Relaxed surfaces of Sb2SeSnGa4 (I-4)

Miller indices refer to the conventional cell with roughly a = 6.0 Å, c = 12.1 Å. A slab's termination, or an adsorbate's site, needn't be the most stable one. Unless it was free, the lattice is the bulk crystal's, which may come from another functional.

A (102) slab (20 Ga, 10 Sb, 5 Se and 5 Sn atoms), relaxed in r2SCAN+rVV10 with the first 8 atoms held:
40
Lattice="6.0759 0 0 0 17.0314 0 0 0 22.8786" pbc="T T F"
Sb 3.038 2.013 11.426
Ga 4.577 4.198 11.401
Sn 3.038 6.271 11.426
Ga 4.499 8.4 11.397
Se 3.038 10.529 11.426
Sb 3.038 14.787 11.426
Ga 4.615 16.886 11.426
Ga 4.537 12.631 11.481
Sn 2.645 10.636 6.597
Sb 2.828 2.058 6.851
Sb 2.876 6.257 6.967
Se 2.988 14.78 7.22
Ga 4.052 8.601 7.54
Ga 4.136 12.557 7.61
Ga 4.174 4.126 7.74
Ga 4.081 16.939 7.723
Ga 1.664 10.514 9.113
Ga 1.537 2.04 9.199
Se 0.041 4.139 9.333
Ga 1.543 6.298 9.278
Sb 6.055 8.451 9.257
Sb 0.061 12.648 9.326
Ga 1.539 14.854 9.263
Sn 0.041 16.958 9.294
Sb 0.094 8.387 13.493
Se 0.031 16.935 13.515
Sb 0.007 4.069 13.579
Ga 1.573 6.183 13.555
Ga 1.591 10.587 13.62
Sn 0.003 12.65 13.587
Ga 1.492 14.787 13.605
Ga 1.637 1.954 13.744
Ga 4.163 8.441 15.149
Ga 3.986 4.03 15.182
Ga 4.177 17.019 15.193
Ga 4.119 12.57 15.258
Se 2.999 6.317 15.639
Sb 2.874 14.821 15.879
Sb 2.771 10.433 16.02
Sn 2.696 1.959 16.232

A (100) slab (16 Ga, 8 Sb, 4 Se and 4 Sn atoms), relaxed in r2SCAN+rVV10:
32
Lattice="6.0759 0 0 0 11.9332 0 0 0 26.547" pbc="T T F"
Ga 3.651 7.8 8
Sn 0.52 3.557 8.179
Ga 2.229 9.819 8.272
Se 3.1 0.057 8.752
Sb 5.925 8.851 8.818
Sb 2.714 5.545 8.949
Ga 1.451 1.732 9.985
Ga 4.891 4.343 10.171
Ga 4.469 10.529 10.314
Ga 1.38 7.337 10.437
Sb 0.036 0.144 11.685
Sb 3.104 3.01 11.69
Sn 2.967 8.941 11.761
Se 6.022 5.932 11.906
Ga 4.561 1.553 13.293
Ga 1.571 4.483 13.291
Ga 4.552 7.52 13.254
Ga 1.467 10.449 13.256
Se 3.092 11.899 14.641
Sn 0.071 2.975 14.786
Sb 3.002 6.111 14.862
Sb 6.01 8.977 14.857
Ga 1.658 1.37 16.11
Ga 4.645 4.562 16.233
Ga 4.223 10.31 16.376
Ga 1.587 7.699 16.562
Sb 0.324 11.512 17.598
Sb 3.189 2.884 17.729
Se 6.014 6.024 17.795
Ga 0.809 3.853 18.275
Sn 2.518 9.524 18.368
Ga 5.463 1.834 18.547

A (102) slab (20 Ga, 10 Sb, 5 Se and 5 Sn atoms), relaxed in r2SCAN+rVV10 with the first 16 atoms held:
40
Lattice="6.0759 0 0 0 17.0314 0 0 0 24.9192" pbc="T T F"
Sb 3.038 2.013 11.423
Ga 4.577 4.198 11.397
Sn 3.038 6.271 11.423
Ga 4.499 8.4 11.393
Se 3.038 10.529 11.423
Sb 3.038 14.787 11.423
Ga 4.615 16.886 11.422
Ga 4.537 12.631 11.478
Ga 1.539 10.546 13.526
Ga 1.461 14.748 13.522
Ga 1.499 1.948 13.606
Sb 0 4.103 13.551
Ga 1.577 6.203 13.551
Sb 0 8.361 13.551
Sn 0 12.619 13.551
Se 0 16.877 13.551
Sb 2.8 2.204 6.877
Sb 2.91 6.463 7.005
Se 2.86 14.93 7.223
Sn 3.727 11.486 7.325
Ga 4.051 8.826 7.663
Ga 3.925 16.988 7.742
Ga 4.141 4.273 7.755
Ga 1.804 10.601 9.149
Ga 1.504 2.01 9.193
Sb 5.952 12.492 9.206
Ga 1.434 14.786 9.169
Ga 1.531 6.311 9.287
Sb 0.077 8.508 9.317
Sn 6.04 16.931 9.267
Se 0.028 4.157 9.352
Ga 3.971 3.95 15.138
Ga 4.109 0.003 15.152
Ga 4.04 8.31 15.186
Ga 4.022 12.672 15.158
Se 2.927 6.222 15.701
Ga 5.863 10.555 15.916
Sb 2.783 14.847 15.86
Sb 2.768 10.445 15.997
Sn 2.572 1.943 16.123

A (110) slab (12 Ga, 6 Sb, 3 Se and 3 Sn atoms), relaxed in r2SCAN+rVV10 with the first 8 atoms held:
24
Lattice="7.3525 0 0 -2.3314 6.973 0 0 0 25.1022" pbc="T T F"
Ga 6.14 0.905 11.436
Sb 3.676 0 11.491
Sn -1.166 3.487 11.491
Ga 1.268 4.349 11.546
Sb 0 0 13.64
Se 2.511 3.487 13.64
Ga 4.961 4.301 13.613
Ga 2.515 0.904 13.666
Sn 3.442 0.133 6.709
Sb 6.073 3.606 6.996
Ga 0.994 4.689 7.711
Ga 5.656 1.128 7.801
Ga 2.543 0.759 9.157
Ga 5.054 4.387 9.304
Se 0.004 0.006 9.408
Sb 2.551 3.456 9.447
Ga 1.374 4.348 15.736
Ga 6.145 0.844 15.828
Sb -1.114 3.458 15.811
Sn 1.408 6.929 15.771
Ga 2.208 1.077 17.49
Ga 4.621 4.584 17.482
Se 7.304 0.042 17.924
Sb 2.238 3.65 18.184

A (121) slab (16 Ga, 8 Sb, 4 Se and 4 Sn atoms), relaxed in r2SCAN+rVV10 with the first 12 atoms held:
32
Lattice="7.3525 0 0 0.1791 11.3075 0 0 0 24.6102" pbc="T T F"
Sn 1.345 8.899 10.452
Ga 6.264 8.08 10.729
Se 7.352 1.632 11.114
Ga 4.902 0.889 11.448
Sb 6.187 5.674 11.776
Ga 3.723 4.857 12.171
Sb 5.021 9.715 12.439
Ga 2.506 8.869 12.758
Sn 3.676 2.449 13.101
Ga 1.243 1.63 13.378
Se 2.511 6.49 13.764
Ga 7.412 5.746 14.097
Sb 7.264 0.43 7.127
Sn 6.728 3.347 7.257
Ga 5.357 10.593 8.152
Se 5.176 8.125 8.434
Ga 4.389 3.274 8.457
Sb 3.467 0.909 9.178
Ga 2.989 7.362 9.232
Ga 0.991 0.009 9.492
Sb 2.592 4.808 9.732
Ga 7.2 3.949 9.887
Sb 1.252 10.459 14.422
Ga 6.098 9.555 14.877
Sb 7.338 3.249 14.973
Ga 4.849 2.481 15.509
Ga 4.227 6.096 15.696
Ga 2.66 0.386 16.071
Sn 6.535 7.281 16.17
Se 5.026 0.088 16.396
Ga 1.997 2.717 16.564
Sb 3.921 4.133 17.457

A (211) slab (16 Ga, 8 Sb, 4 Se and 4 Sn atoms), relaxed in r2SCAN+rVV10 with the first 12 atoms held:
32
Lattice="7.3525 0 0 -0.1791 11.3075 0 0 0 24.5005" pbc="T T F"
Ga 5.961 9.633 10.444
Sb 3.497 10.491 10.737
Ga 4.846 5.624 11.031
Sb 2.331 6.45 11.399
Ga 3.599 1.632 11.683
Sn 1.166 2.409 12.062
Ga 2.271 8.911 12.439
Se 7.173 9.675 12.724
Ga 1.119 4.776 13.093
Sb 6.008 5.634 13.386
Ga 0.004 0.766 13.681
Sb 4.842 1.593 14.049
Se 2.164 7.941 7.533
Sb 0.887 3.884 7.679
Ga 4.168 6.602 8
Ga 3.338 4.266 8.333
Sb 6.882 11.219 8.51
Ga 1.813 10.011 8.818
Ga 1.072 6.183 9.044
Sn 6.135 7.268 9.452
Ga 0.119 2.311 9.67
Se 4.822 3.205 10.072
Ga 6.022 8.042 14.448
Sn 3.54 8.874 14.773
Ga 5.027 4.033 15.233
Ga 3.116 0.046 15.327
Se 2.432 4.72 15.277
Ga 1.916 7.095 15.798
Sb 0.801 0.668 16.266
Ga 0.569 3.331 16.385
Sb 7.006 7.558 16.904
Sn 6.092 4.827 17.58
